Relaxed structures from a DFT study of NbCl5 adsorbed on α-cristobalite SiO2(101) with 2.4 OSiMe3 and 2.4 OH per nm²

They can include metastable forms and reference structures, such as a clean host or a free molecule. Learned potentials proposed many of the starting structures, and made any amorphous part.

A slab (C12Cl5H48NbO64Si36), relaxed in r2SCAN+rVV10 with the first 40 atoms held:
166
Lattice="12.8567 0 0 -2.0524 12.6918 0 0 0 33" pbc="T T F"
H 7.08 2.814 5
H 3.353 5.987 5
H -0.375 9.16 5
H 8.755 12.333 5
H 1.73 0.184 5.474
H 10.859 3.357 5.474
H 7.132 6.53 5.474
H 3.405 9.703 5.474
O 5.86 1.102 6.332
O 2.133 4.275 6.332
O 11.262 7.448 6.332
O 7.535 10.621 6.332
Si 6.589 2.542 6.355
Si 2.862 5.715 6.355
Si -0.866 8.888 6.355
Si 8.264 12.061 6.355
Si 2.254 0.294 6.843
O 9.267 0.518 6.773
Si 11.383 3.467 6.843
O 5.539 3.691 6.773
Si 7.656 6.64 6.843
O 1.812 6.864 6.773
Si 3.929 9.813 6.843
O 10.941 10.037 6.773
O 0 2.816 6.898
O 9.129 5.989 6.898
O 5.402 9.162 6.898
O 1.675 12.335 6.898
Si 5.232 0.017 7.345
O 2.383 1.84 7.29
Si 1.505 3.19 7.345
O 11.512 5.013 7.29
Si 10.634 6.363 7.345
O 7.785 8.186 7.29
Si 6.907 9.536 7.345
O 4.058 11.358 7.29
O 7.806 2.577 7.414
O 4.078 5.75 7.414
O 0.351 8.923 7.414
O 9.48 12.096 7.414
Si 9.107 1.725 7.831
Si 5.375 4.892 7.839
Si 1.646 8.063 7.844
O 10.412 2.673 7.864
O 6.68 5.844 7.865
O 2.951 9.019 7.869
Si 10.778 11.235 7.85
O -0.77 12.184 7.865
O 1.597 3.82 8.83
O 10.69 6.99 8.843
O 5.237 0.611 8.853
O 6.902 10.147 8.852
O 8.904 1.132 9.309
O 5.164 4.273 9.31
O 1.42 7.463 9.324
O 10.579 10.637 9.336
O 0.616 1.826 10.193
O 9.604 5.054 10.177
Si 1.195 3.329 10.313
Si 10.268 6.521 10.335
O 5.831 8.238 10.274
Si 4.888 0.187 10.368
Si 6.498 9.707 10.36
O 2.196 11.385 10.375
O 11.169 0.641 10.607
O 7.389 3.73 10.645
Si 9.659 1.179 10.731
Si 5.891 4.313 10.748
O 3.62 6.88 10.672
O -0.104 10.101 10.738
Si 2.111 7.433 10.781
Si -1.623 10.669 10.815
O 0.031 4.292 10.879
O 3.781 1.167 11.015
O 9.184 7.535 10.967
O 5.425 10.725 11.021
Si 12.637 0.904 11.233
Si 8.864 4.059 11.216
O 6.203 0.272 11.287
O 9.706 2.684 11.331
O 2.458 3.4 11.315
O 5.969 5.83 11.308
O 11.536 6.481 11.334
Si 5.093 7.191 11.264
O 7.795 9.725 11.311
Si 1.383 10.342 11.29
O 2.166 8.944 11.394
O -1.527 12.176 11.386
O 8.831 0.213 11.703
O 1.272 6.465 11.748
O 5.054 3.39 11.76
O 10.358 9.751 11.8
Si 3.694 2.53 11.897
Si -0.081 5.583 11.854
Si 9.016 8.85 11.906
Si 5.388 12.103 11.877
O 12.59 1.59 12.702
O 8.84 4.702 12.706
H 12.248 2.488 12.771
O 5.047 7.718 12.788
O 1.333 10.996 12.835
H 8.251 5.445 12.87
H 1.405 11.962 12.89
H 4.373 8.339 13.087
O -0.263 5.036 13.344
O 3.51 2.138 13.439
O 8.724 8.421 13.417
H 8.41 2.22 13.525
O 5.208 11.893 13.458
Cl -0.247 8.554 13.618
H 4.072 5.092 13.696
H 2.307 5.071 13.795
H 6.09 9.727 13.94
H 10.432 0.484 14.041
H 6.726 2.039 14.02
H 8.055 11.448 14.061
H 6.537 6.31 14.241
H 10.083 6.393 14.163
C 7.761 1.863 14.324
C 3.223 4.833 14.337
H 10.361 3.228 14.47
Cl -1.146 11.527 14.645
C 7.849 12.388 14.579
Si 8.062 0.057 14.664
Si 3.37 3.044 14.842
Cl 2.742 8.962 14.803
Si 11.986 5.004 14.891
Si 7.899 8.258 14.855
C 6.4 9.349 14.909
Nb 0.726 10.187 14.928
H 11.861 2.476 15.034
H 8.032 5.714 15.008
C 7.28 6.501 15.022
H 1.014 2.382 15.111
C 10.677 6.288 15.069
H 7.958 2.48 15.205
C 11.204 3.336 15.159
H 3.276 5.493 15.206
H 11.112 7.258 15.302
H 5.558 8.796 15.331
H 5.715 3.495 15.515
Cl 1.973 12.046 15.547
H 6.59 10.198 15.562
H 8.291 12.318 15.576
C 1.915 2.296 15.718
H 0.885 6.418 15.848
H 2.107 1.23 15.858
C 4.884 2.913 15.914
H 10.011 6.015 15.889
H 6.746 6.423 15.975
H 9.446 9.799 15.967
H 5.219 1.887 16.059
C 0.449 5.453 16.12
H 10.796 3.288 16.173
H 1.255 4.734 16.223
H 4.693 11.345 16.243
C 8.971 8.857 16.261
C 5.286 12.257 16.316
H 9.75 8.183 16.603
H 6.692 0.349 16.714
H 1.723 2.729 16.7
H 4.635 3.323 16.897
Cl 0.136 9.396 16.967
H 6.079 12.084 17.048
H -0.026 5.574 17.099
H 8.319 9.079 17.111

A slab (C12Cl5H48NbO64Si36), relaxed in r2SCAN+rVV10 with the first 40 atoms held:
166
Lattice="12.8567 0 0 -2.0524 12.6918 0 0 0 33" pbc="T T F"
H 7.08 2.814 5
H 3.353 5.987 5
H -0.375 9.16 5
H 8.755 12.333 5
H 1.73 0.184 5.474
H 10.859 3.357 5.474
H 7.132 6.53 5.474
H 3.405 9.703 5.474
O 5.86 1.102 6.332
O 2.133 4.275 6.332
O 11.262 7.448 6.332
O 7.535 10.621 6.332
Si 6.589 2.542 6.355
Si 2.862 5.715 6.355
Si -0.866 8.888 6.355
Si 8.264 12.061 6.355
Si 2.254 0.294 6.843
O 9.267 0.518 6.773
Si 11.383 3.467 6.843
O 5.539 3.691 6.773
Si 7.656 6.64 6.843
O 1.812 6.864 6.773
Si 3.929 9.813 6.843
O 10.941 10.037 6.773
O 0 2.816 6.898
O 9.129 5.989 6.898
O 5.402 9.162 6.898
O 1.675 12.335 6.898
Si 5.232 0.017 7.345
O 2.383 1.84 7.29
Si 1.505 3.19 7.345
O 11.512 5.013 7.29
Si 10.634 6.363 7.345
O 7.785 8.186 7.29
Si 6.907 9.536 7.345
O 4.058 11.358 7.29
O 7.806 2.577 7.414
O 4.078 5.75 7.414
O 0.351 8.923 7.414
O 9.48 12.096 7.414
Si 9.107 1.726 7.83
Si 5.375 4.893 7.839
Si 1.647 8.063 7.845
O 10.412 2.674 7.864
O 6.681 5.845 7.865
O 2.951 9.019 7.869
Si 10.777 11.235 7.851
O -0.771 12.184 7.865
O 1.588 3.819 8.832
O 10.692 6.991 8.841
O 6.898 10.157 8.845
O 5.245 0.603 8.857
O 8.901 1.133 9.306
O 5.17 4.274 9.312
O 1.426 7.464 9.326
O 10.574 10.635 9.337
O 0.602 1.833 10.202
O 9.6 5.057 10.175
Si 1.185 3.336 10.318
Si 10.263 6.525 10.331
O 5.825 8.24 10.254
Si 6.486 9.712 10.348
Si 4.88 0.186 10.371
O 2.172 11.39 10.371
O 11.16 0.632 10.613
Si 9.652 1.178 10.73
O 7.391 3.734 10.665
O 3.617 6.887 10.693
O -0.118 10.089 10.748
Si 5.893 4.319 10.753
Si 2.107 7.439 10.789
Si -1.635 10.665 10.818
O 0.026 4.301 10.89
O 9.175 7.543 10.949
O 3.775 1.179 11.001
O 5.41 10.726 11.007
Si 12.629 0.901 11.237
Si 8.871 4.062 11.222
O 6.181 0.258 11.314
O 9.709 2.684 11.329
O 2.452 3.407 11.315
O 5.969 5.838 11.307
O 11.526 6.489 11.337
Si 5.098 7.201 11.262
O 7.784 9.738 11.295
Si 1.369 10.344 11.293
O 2.16 8.951 11.398
O -1.529 12.175 11.384
O 8.815 0.218 11.697
O 5.049 3.398 11.761
O 1.262 6.476 11.755
O 10.338 9.755 11.806
Si 3.69 2.536 11.891
Si -0.091 5.595 11.864
Si 8.995 8.853 11.892
Si 5.382 12.094 11.88
O 12.58 1.577 12.71
O 8.87 4.704 12.712
H 12.204 2.461 12.789
O 5.08 7.747 12.78
O 1.318 11 12.836
H 8.322 5.478 12.876
H 1.363 11.967 12.887
H 4.417 8.381 13.075
O 3.506 2.135 13.431
O -0.279 5.062 13.358
O 8.667 8.406 13.389
H 8.45 2.189 13.547
O 5.235 11.857 13.461
H 4.071 5.089 13.683
Cl -0.272 8.552 13.65
H 2.307 5.065 13.794
H 10.407 0.249 13.875
H 6.751 2.012 13.989
H 6.098 9.775 14.092
C 7.775 1.834 14.326
C 3.227 4.83 14.33
H 6.565 6.276 14.306
H 10.15 6.514 14.262
H 10.364 3.234 14.474
H 8.079 11.316 14.499
Si 8.063 0.028 14.68
Cl -1.141 11.531 14.667
C 7.848 12.371 14.657
Si 3.383 3.041 14.835
Cl 2.741 8.964 14.776
Si 11.999 5.001 14.914
Si 7.918 8.236 14.867
Nb 0.732 10.188 14.936
H 11.863 2.47 15.024
H 8.1 5.685 14.99
C 6.368 9.254 15.008
C 7.344 6.465 15.053
H 1.027 2.389 15.152
H 7.945 2.452 15.211
C 11.21 3.332 15.161
H 3.285 5.49 15.198
C 10.714 6.3 15.169
H 5.528 8.609 15.273
H 5.737 3.497 15.464
H 11.176 7.225 15.509
Cl 1.983 12.048 15.546
H 8.296 12.664 15.611
C 1.943 2.289 15.733
H 10.082 9.094 15.737
H 6.475 9.995 15.797
H 2.131 1.221 15.853
C 4.913 2.921 15.886
H 10.016 5.98 15.945
H 0.916 6.385 15.878
H 5.252 1.897 16.041
H 6.857 6.37 16.029
C 0.484 5.413 16.133
H 10.806 3.274 16.176
H 1.29 4.692 16.21
C 9.113 8.852 16.174
H 4.69 11.303 16.246
C 5.264 12.227 16.321
H 8.723 9.766 16.628
H 6.649 0.309 16.704
H 1.778 2.709 16.726
H 4.682 3.347 16.867
H 9.28 8.129 16.973
Cl 0.17 9.399 16.985
H 0.021 5.511 17.119
H 6.049 12.076 17.067

A slab (C12Cl5H48NbO64Si36), relaxed in r2SCAN+rVV10 with the first 40 atoms held:
166
Lattice="12.8567 0 0 -2.0524 12.6918 0 0 0 33" pbc="T T F"
H 7.08 2.814 5
H 3.353 5.987 5
H -0.375 9.16 5
H 8.755 12.333 5
H 1.73 0.184 5.474
H 10.859 3.357 5.474
H 7.132 6.53 5.474
H 3.405 9.703 5.474
O 5.86 1.102 6.332
O 2.133 4.275 6.332
O 11.262 7.448 6.332
O 7.535 10.621 6.332
Si 6.589 2.542 6.355
Si 2.862 5.715 6.355
Si -0.866 8.888 6.355
Si 8.264 12.061 6.355
Si 2.254 0.294 6.843
O 9.267 0.518 6.773
Si 11.383 3.467 6.843
O 5.539 3.691 6.773
Si 7.656 6.64 6.843
O 1.812 6.864 6.773
Si 3.929 9.813 6.843
O 10.941 10.037 6.773
O 0 2.816 6.898
O 9.129 5.989 6.898
O 5.402 9.162 6.898
O 1.675 12.335 6.898
Si 5.232 0.017 7.345
O 2.383 1.84 7.29
Si 1.505 3.19 7.345
O 11.512 5.013 7.29
Si 10.634 6.363 7.345
O 7.785 8.186 7.29
Si 6.907 9.536 7.345
O 4.058 11.358 7.29
O 7.806 2.577 7.414
O 4.078 5.75 7.414
O 0.351 8.923 7.414
O 9.48 12.096 7.414
Si 9.111 1.725 7.835
Si 5.375 4.893 7.839
Si 1.647 8.064 7.843
Si 10.776 11.233 7.845
O 10.411 2.678 7.863
O 6.68 5.845 7.865
O 2.951 9.021 7.868
O -0.772 12.185 7.868
O 1.566 3.813 8.835
O 10.689 6.999 8.837
O 6.895 10.164 8.842
O 5.241 0.616 8.852
O 8.947 1.125 9.315
O 5.167 4.279 9.313
O 1.43 7.471 9.326
O 10.565 10.599 9.315
O 9.598 5.079 10.188
O 0.544 1.884 10.256
Si 1.152 3.379 10.337
Si 10.255 6.551 10.33
O 5.822 8.257 10.258
Si 6.478 9.731 10.345
O 2.122 11.42 10.346
Si 4.848 0.208 10.36
O 11.161 0.626 10.738
O 7.386 3.748 10.664
O 3.62 6.892 10.691
O -0.12 10.024 10.725
Si 9.655 1.194 10.764
Si 5.889 4.329 10.755
Si 2.116 7.461 10.786
Si -1.625 10.633 10.784
O 0.024 4.383 10.891
O 9.153 7.572 10.927
O 3.749 1.211 10.986
O 5.395 10.746 10.995
Si 8.864 4.083 11.231
O 6.138 0.261 11.318
Si 12.663 0.875 11.279
O 9.693 2.704 11.337
O 2.439 3.447 11.31
O 5.968 5.849 11.309
O 11.512 6.551 11.341
Si 5.099 7.211 11.261
O 7.772 9.769 11.298
Si 1.357 10.346 11.263
O -1.464 12.153 11.296
O 2.196 8.983 11.376
O 8.772 0.249 11.709
O 5.038 3.413 11.764
O 1.254 6.54 11.771
O 10.331 9.771 11.8
Si 3.668 2.567 11.881
Si -0.103 5.66 11.879
Si 8.982 8.874 11.881
Si 5.35 12.109 11.874
O 8.842 4.734 12.717
O -0.144 1.507 12.771
O 5.075 7.754 12.782
O 1.278 11.015 12.805
H 8.302 5.518 12.859
H 1.384 11.978 12.851
H 4.46 8.447 13.044
O 3.469 2.158 13.42
O -0.285 5.194 13.389
O 8.657 8.422 13.377
H 0.174 0.919 13.466
H 8.331 2.217 13.543
O 5.192 11.859 13.454
H 4.029 5.111 13.669
Cl -0.281 8.589 13.652
H 2.264 5.101 13.779
H 10.321 0.359 13.89
H 6.639 2.012 14.003
H 6.099 9.815 14.087
C 7.669 1.85 14.327
C 3.181 4.857 14.314
H 10.159 6.634 14.347
H 6.572 6.301 14.362
H 8.042 11.393 14.452
H 10.203 3.437 14.565
Cl -1.209 11.548 14.65
Si 7.993 0.05 14.677
H 11.729 2.579 14.691
C 7.787 12.436 14.653
Si 3.317 3.068 14.819
Cl 2.74 9.042 14.785
Si 11.978 5.06 14.927
Si 7.919 8.277 14.863
Nb 0.729 10.228 14.907
H 8.13 5.732 15.007
C 6.356 9.277 14.997
C 11.153 3.404 15.105
C 7.369 6.504 15.087
H 7.841 2.466 15.213
H 0.921 2.556 15.155
H 3.245 5.514 15.185
C 10.729 6.384 15.24
H 5.519 8.621 15.236
H 5.657 3.511 15.5
Cl 1.92 12.14 15.467
H 10.282 0.012 15.617
H 11.219 7.288 15.597
H 1.964 1.244 15.705
C 1.847 2.329 15.684
H 10.1 9.111 15.719
H 6.445 10.006 15.801
C 4.82 2.944 15.909
H 0.896 6.4 15.946
H 10.034 6.062 16.018
H 5.151 1.922 16.09
H 6.91 6.413 16.077
C 9.111 8.946 16.145
H 10.939 3.19 16.156
H 1.272 4.701 16.231
C 0.464 5.42 16.168
H 4.613 11.307 16.218
C 5.193 12.226 16.311
H 8.75 9.907 16.517
H 6.582 0.307 16.704
H 1.74 2.667 16.716
H 4.566 3.387 16.878
H 9.226 8.279 17.001
Cl 0.169 9.485 16.972
H 5.974 12.058 17.056
H -0.005 5.489 17.155

A slab (C12Cl5H48NbO64Si36), relaxed in r2SCAN+rVV10 with the first 40 atoms held:
166
Lattice="12.8567 0 0 -2.0524 12.6918 0 0 0 33" pbc="T T F"
H 7.08 2.814 5
H 3.353 5.987 5
H -0.375 9.16 5
H 8.755 12.333 5
H 1.73 0.184 5.474
H 10.859 3.357 5.474
H 7.132 6.53 5.474
H 3.405 9.703 5.474
O 5.86 1.102 6.332
O 2.133 4.275 6.332
O 11.262 7.448 6.332
O 7.535 10.621 6.332
Si 6.589 2.542 6.355
Si 2.862 5.715 6.355
Si -0.866 8.888 6.355
Si 8.264 12.061 6.355
Si 2.254 0.294 6.843
O 9.267 0.518 6.773
Si 11.383 3.467 6.843
O 5.539 3.691 6.773
Si 7.656 6.64 6.843
O 1.812 6.864 6.773
Si 3.929 9.813 6.843
O 10.941 10.037 6.773
O 0 2.816 6.898
O 9.129 5.989 6.898
O 5.402 9.162 6.898
O 1.675 12.335 6.898
Si 5.232 0.017 7.345
O 2.383 1.84 7.29
Si 1.505 3.19 7.345
O 11.512 5.013 7.29
Si 10.634 6.363 7.345
O 7.785 8.186 7.29
Si 6.907 9.536 7.345
O 4.058 11.358 7.29
O 7.806 2.577 7.414
O 4.078 5.75 7.414
O 0.351 8.923 7.414
O 9.48 12.096 7.414
Si 9.106 1.726 7.825
Si 5.373 4.892 7.839
Si 1.647 8.062 7.848
O 10.412 2.673 7.864
O 6.681 5.841 7.865
O 2.951 9.02 7.868
Si 10.776 11.234 7.851
O -0.771 12.184 7.866
O 1.596 3.829 8.823
O 10.718 6.988 8.843
O 6.902 10.151 8.85
O 5.228 0.603 8.865
O 8.891 1.12 9.292
O 5.145 4.278 9.31
O 1.443 7.463 9.334
O 10.572 10.627 9.333
O 9.61 5.037 10.128
O 0.658 1.812 10.192
O 5.831 8.222 10.235
Si 1.215 3.325 10.306
Si 10.28 6.496 10.321
Si 4.9 0.175 10.388
Si 6.5 9.69 10.352
O 2.19 11.379 10.375
O 11.188 0.653 10.536
O 7.388 3.72 10.584
Si 9.674 1.171 10.696
Si 5.896 4.309 10.736
O 3.62 6.888 10.74
O -0.114 10.088 10.737
Si 2.106 7.437 10.806
Si -1.636 10.648 10.813
O 0.049 4.277 10.884
O 9.182 7.504 10.937
O 5.434 10.699 11.037
O 3.804 1.142 11.088
Si 12.642 0.895 11.203
Si 8.86 4.047 11.166
O 6.226 0.24 11.299
O 9.703 2.677 11.291
O 2.496 3.408 11.28
O 5.973 5.824 11.305
Si 5.117 7.198 11.268
O 7.799 9.694 11.3
Si 1.37 10.342 11.291
O 11.52 6.438 11.355
O 2.149 8.947 11.418
O -1.547 12.156 11.387
O 8.877 0.18 11.666
O 5.084 3.372 11.759
O 1.249 6.477 11.766
O 10.353 9.717 11.795
Si 3.706 2.542 11.914
Si -0.079 5.56 11.87
Si 9.014 8.809 11.887
Si 5.429 12.087 11.879
O 8.797 4.705 12.644
O 12.555 1.574 12.67
H 12.299 2.5 12.736
H 8.399 5.576 12.742
O 5.152 7.78 12.774
O 1.306 11.013 12.826
H 1.282 11.982 12.843
H 4.465 8.375 13.094
O -0.239 4.985 13.351
O 8.707 8.335 13.38
O 3.465 2.253 13.474
H 4.096 5.284 13.477
O 5.324 11.916 13.473
H 7.541 2.146 13.633
H 9.295 2.099 13.683
Cl -0.352 8.62 13.837
H 2.381 5.148 13.871
H 8.141 11.129 13.914
H 10.758 0.101 13.99
C 8.396 1.831 14.235
H 6.174 9.758 14.192
C 3.389 5 14.261
H 6.491 6.324 14.34
C 8.068 12.057 14.484
Si 8.358 -0.001 14.604
H 6.18 3.612 14.558
H 10.442 6.53 14.621
H 9.817 4.888 14.717
Cl 2.76 8.958 14.716
Cl -0.98 11.722 14.744
Si 3.743 3.251 14.796
Si 7.992 8.174 14.877
H 0.002 2.4 14.998
H 11.119 2.638 14.958
Si -0.646 4.844 14.958
H 8.002 5.624 14.96
Nb 0.819 10.275 14.975
H 3.536 5.704 15.084
C 7.306 6.45 15.059
C 6.519 9.288 15.111
H 8.374 2.426 15.152
C 10.533 5.582 15.154
C 5.525 3.148 15.295
H 5.841 2.112 15.429
C 12.053 3.032 15.367
H 5.684 8.707 15.508
H 8.495 11.87 15.472
Cl 2.205 12.078 15.46
H 0.908 6.663 15.608
H 6.748 10.073 15.829
H 1.645 2.699 16.05
C 0.601 5.707 16.036
H 9.515 9.73 15.987
H 6.854 6.379 16.054
H 10.205 8.115 16.087
C 9.273 8.674 16.137
C 2.716 2.648 16.221
H 5.676 3.67 16.244
H 1.497 5.115 16.213
H 10.267 5.744 16.2
C 5.545 12.4 16.283
H 2.969 1.611 16.449
H 5.072 11.422 16.362
H 6.84 0.46 16.508
H 12.003 2.91 16.454
H 0.139 5.909 17.007
H 2.943 3.246 17.108
H 8.867 8.572 17.147
Cl 0.353 9.601 17.083
H 6.314 12.471 17.057

A slab (C12Cl5H48NbO64Si36), relaxed in r2SCAN+rVV10 with the first 40 atoms held:
166
Lattice="12.8567 0 0 -2.0524 12.6918 0 0 0 33" pbc="T T F"
H 7.08 2.814 5
H 3.353 5.987 5
H -0.375 9.16 5
H 8.755 12.333 5
H 1.73 0.184 5.474
H 10.859 3.357 5.474
H 7.132 6.53 5.474
H 3.405 9.703 5.474
O 5.86 1.102 6.332
O 2.133 4.275 6.332
O 11.262 7.448 6.332
O 7.535 10.621 6.332
Si 6.589 2.542 6.355
Si 2.862 5.715 6.355
Si -0.866 8.888 6.355
Si 8.264 12.061 6.355
Si 2.254 0.294 6.843
O 9.267 0.518 6.773
Si 11.383 3.467 6.843
O 5.539 3.691 6.773
Si 7.656 6.64 6.843
O 1.812 6.864 6.773
Si 3.929 9.813 6.843
O 10.941 10.037 6.773
O 0 2.816 6.898
O 9.129 5.989 6.898
O 5.402 9.162 6.898
O 1.675 12.335 6.898
Si 5.232 0.017 7.345
O 2.383 1.84 7.29
Si 1.505 3.19 7.345
O 11.512 5.013 7.29
Si 10.634 6.363 7.345
O 7.785 8.186 7.29
Si 6.907 9.536 7.345
O 4.058 11.358 7.29
O 7.806 2.577 7.414
O 4.078 5.75 7.414
O 0.351 8.923 7.414
O 9.48 12.096 7.414
Si 9.105 1.724 7.831
Si 5.378 4.892 7.845
Si 1.647 8.067 7.842
O 10.411 2.671 7.865
O 6.681 5.846 7.865
O 2.956 9.015 7.866
Si 10.778 11.234 7.856
O -0.774 12.19 7.866
O 5.265 0.631 8.838
O 1.537 3.798 8.849
O 10.686 7.003 8.829
O 6.914 10.158 8.845
O 8.885 1.123 9.304
O 5.193 4.292 9.33
O 1.425 7.479 9.325
O 10.59 10.638 9.348
O 9.66 5.039 10.188
Si 4.862 0.168 10.331
O 0.557 1.853 10.302
Si 10.282 6.528 10.318
O 5.89 8.209 10.252
Si 6.516 9.697 10.343
O 2.156 11.382 10.261
Si 1.165 3.348 10.357
O 11.133 0.59 10.604
O 3.639 6.923 10.646
Si 9.63 1.15 10.73
O 7.409 3.785 10.715
Si 5.889 4.317 10.787
Si 2.14 7.504 10.771
O -0.096 10.093 10.776
Si -1.611 10.649 10.831
O 3.755 1.176 10.931
O 9.163 7.518 10.928
O 0.053 4.338 10.987
O 5.415 10.685 11.003
Si 8.912 4.059 11.241
O 6.164 0.231 11.278
Si 12.576 0.871 11.281
O 9.702 2.653 11.331
O 2.466 3.42 11.311
O 11.569 6.564 11.287
Si 5.104 7.215 11.26
O 7.809 9.738 11.3
Si 1.4 10.402 11.312
O 5.914 5.823 11.389
O 2.211 9.003 11.382
O -1.558 12.155 11.429
O 8.786 0.198 11.706
O 5.052 3.348 11.761
O 1.304 6.56 11.767
O 10.369 9.708 11.809
Si 3.68 2.499 11.858
Si -0.056 5.694 11.869
Si 9.012 8.828 11.874
Si 5.352 12.065 11.855
O 8.975 4.69 12.733
O 12.45 1.486 12.778
O 5.035 7.83 12.76
O 1.425 11.017 12.812
H 12.071 2.364 12.878
H 8.477 5.495 12.904
H 4.611 8.685 12.879
H 1.07 11.897 12.964
O 3.44 2.038 13.379
H 7.871 2.204 13.434
O -0.278 5.32 13.415
O 8.695 8.351 13.369
O 5.17 11.791 13.427
H -0.118 8.39 13.626
H 3.401 5.134 13.783
H 6.184 1.936 13.878
H 11.019 8.057 13.864
H 6.659 6.069 13.966
H 10.044 0.38 14.122
C 7.213 1.849 14.231
H 4.974 4.473 14.24
H 6.315 9.883 14.2
C -0.855 7.976 14.322
H 0.84 3.462 14.496
C 3.933 4.57 14.555
Si 7.653 0.098 14.702
Si 3.223 2.869 14.812
Si -0.378 6.246 14.802
C 7.283 6.298 14.833
Si 7.902 8.054 14.798
H 8.068 5.547 14.926
C 9.493 0.022 14.995
H 2.017 6.828 15.003
Cl -1.845 11.626 14.999
H 1.022 1.815 15.089
H 7.345 2.533 15.074
C 6.479 9.223 15.051
C 1.403 2.834 15.189
H -0.843 8.618 15.206
H 5.552 8.675 15.228
H 7.797 11.709 15.227
H 10.283 5.273 15.393
H 3.917 5.167 15.469
H 6.637 6.194 15.71
C 1.264 6.394 15.664
H 9.76 0.665 15.839
C 11.259 5.343 15.877
H 6.669 9.851 15.924
H 3.571 12.159 15.929
H 5.229 2.06 16.03
H 11.617 4.322 16.041
H 1.646 5.45 16.049
H 9.973 7.67 16.144
H 9.468 9.363 16.138
H 3.872 0.954 16.25
C 4.151 2.006 16.17
H 1.196 3.174 16.207
C 9.111 8.333 16.178
C 4.634 12.189 16.168
Cl 1.023 10.914 16.332
H 1.139 7.077 16.51
H 4.936 11.181 16.459
H 11.131 5.811 16.855
H 6.818 0.153 17.032
H 3.914 2.482 17.126
H 8.615 8.2 17.143
Nb -1.111 11.371 17.131
Cl 9.585 11.712 17.93
Cl 1.668 0.532 18.211
Cl -1.05 9.379 18.249

A slab (C12H48O64Si36), relaxed in r2SCAN+rVV10 with the first 40 atoms held:
160
Lattice="12.8567 0 0 -2.0524 12.6918 0 0 0 29" pbc="T T F"
H 7.08 2.814 5
H 3.353 5.987 5
H -0.375 9.16 5
H 8.755 12.333 5
H 1.73 0.184 5.474
H 10.859 3.357 5.474
H 7.132 6.53 5.474
H 3.405 9.703 5.474
O 5.86 1.102 6.332
O 2.133 4.275 6.332
O 11.262 7.448 6.332
O 7.535 10.621 6.332
Si 6.589 2.542 6.355
Si 2.862 5.715 6.355
Si -0.866 8.888 6.355
Si 8.264 12.061 6.355
Si 2.254 0.294 6.843
O 9.267 0.518 6.773
Si 11.383 3.467 6.843
O 5.539 3.691 6.773
Si 7.656 6.64 6.843
O 1.812 6.864 6.773
Si 3.929 9.813 6.843
O 10.941 10.037 6.773
O 0 2.816 6.898
O 9.129 5.989 6.898
O 5.402 9.162 6.898
O 1.675 12.335 6.898
Si 5.232 0.017 7.345
O 2.383 1.84 7.29
Si 1.505 3.19 7.345
O 11.512 5.013 7.29
Si 10.634 6.363 7.345
O 7.785 8.186 7.29
Si 6.907 9.536 7.345
O 4.058 11.358 7.29
O 7.806 2.577 7.414
O 4.078 5.75 7.414
O 0.351 8.923 7.414
O 9.48 12.096 7.414
Si 9.104 1.723 7.834
Si 5.377 4.891 7.847
Si 1.649 8.068 7.84
O 10.411 2.671 7.866
O 6.681 5.845 7.866
O 2.957 9.015 7.865
Si 10.778 11.235 7.854
O -0.774 12.19 7.865
O 5.28 0.633 8.836
O 1.526 3.801 8.85
O 10.677 7 8.829
O 6.932 10.15 8.848
O 8.878 1.123 9.308
O 5.181 4.295 9.334
O 1.431 7.485 9.325
O 10.585 10.639 9.344
O 9.599 5.068 10.21
O 2.116 11.408 10.24
Si 4.836 0.187 10.321
O 0.486 1.885 10.295
Si 10.243 6.549 10.315
O 5.865 8.228 10.261
Si 6.503 9.711 10.343
Si 1.12 3.37 10.355
O 11.092 0.575 10.647
Si 9.597 1.163 10.748
O 7.37 3.764 10.741
O 3.626 6.932 10.684
Si 5.859 4.324 10.802
Si 2.13 7.525 10.777
O -0.114 10.096 10.791
Si -1.624 10.668 10.829
O 3.73 1.221 10.878
O 9.132 7.567 10.893
O 5.397 10.725 10.948
O 0.016 4.379 10.972
O 6.106 0.235 11.313
Si 12.546 0.882 11.288
O 9.687 2.674 11.326
O 2.406 3.429 11.329
Si 8.872 4.066 11.257
O 11.523 6.592 11.293
Si 5.099 7.227 11.277
O 7.766 9.754 11.343
Si 1.386 10.424 11.305
O 5.912 5.835 11.388
O 2.205 9.029 11.376
O -1.558 12.181 11.406
O 8.723 0.247 11.734
Si 3.633 2.511 11.847
O 4.991 3.388 11.784
O 1.268 6.596 11.763
O 10.341 9.746 11.809
Si -0.092 5.729 11.861
Si 8.996 8.85 11.875
Si 5.314 12.069 11.851
O 12.442 1.49 12.788
O 8.92 4.679 12.757
O 5.052 7.832 12.783
O 1.424 11.06 12.797
H 12.066 2.369 12.899
H 8.454 5.503 12.925
H 4.663 8.703 12.912
H 1.082 11.951 12.925
O 3.388 1.987 13.347
O -0.311 5.375 13.414
O 8.729 8.33 13.365
O 5.141 11.71 13.408
H -0.003 8.455 13.491
H 7.658 2.163 13.612
H 11.152 8.167 13.857
H 5.978 1.749 13.956
H 9.903 0.423 14.243
H 3.824 4.954 14.177
H 6.787 6.069 14.316
C -0.695 8.091 14.257
H 6.408 9.886 14.291
C 6.994 1.712 14.354
H 0.904 3.576 14.415
H 2.211 6.777 14.63
H 5.212 4.001 14.698
Si 5.475 12.661 14.744
Si -0.222 6.365 14.76
Si 3.169 2.651 14.861
C 4.165 4.224 14.916
Si 8.061 8.114 14.867
H 0.836 1.927 15.035
H 8.351 5.607 15.029
C 1.348 2.887 15.133
C 7.541 6.336 15.063
H -0.617 8.778 15.104
C 6.557 9.18 15.108
C 7.307 12.687 15.088
H 7.035 2.346 15.245
H 5.656 8.569 15.186
H 7.724 11.7 15.291
C 1.518 6.451 15.41
H 10.477 5.537 15.644
H 1.876 5.504 15.809
H 4.121 4.705 15.896
H 3.46 11.791 15.862
H 3.353 0.444 15.96
H 9.56 0.626 15.959
C 11.505 5.574 16.007
H 7.056 6.233 16.039
H 9.668 9.618 15.988
H 6.659 9.753 16.031
H 4.866 1.341 16.12
C 3.782 1.436 16.125
H 1.157 3.27 16.139
H 10.199 7.944 16.149
C 9.325 8.592 16.146
C 4.506 11.918 16.147
H 11.826 4.545 16.187
H 1.56 7.191 16.214
H 4.895 10.936 16.416
H 11.512 6.099 16.965
H 4.538 12.549 17.038
H 3.479 1.76 17.124
H 8.867 8.545 17.138
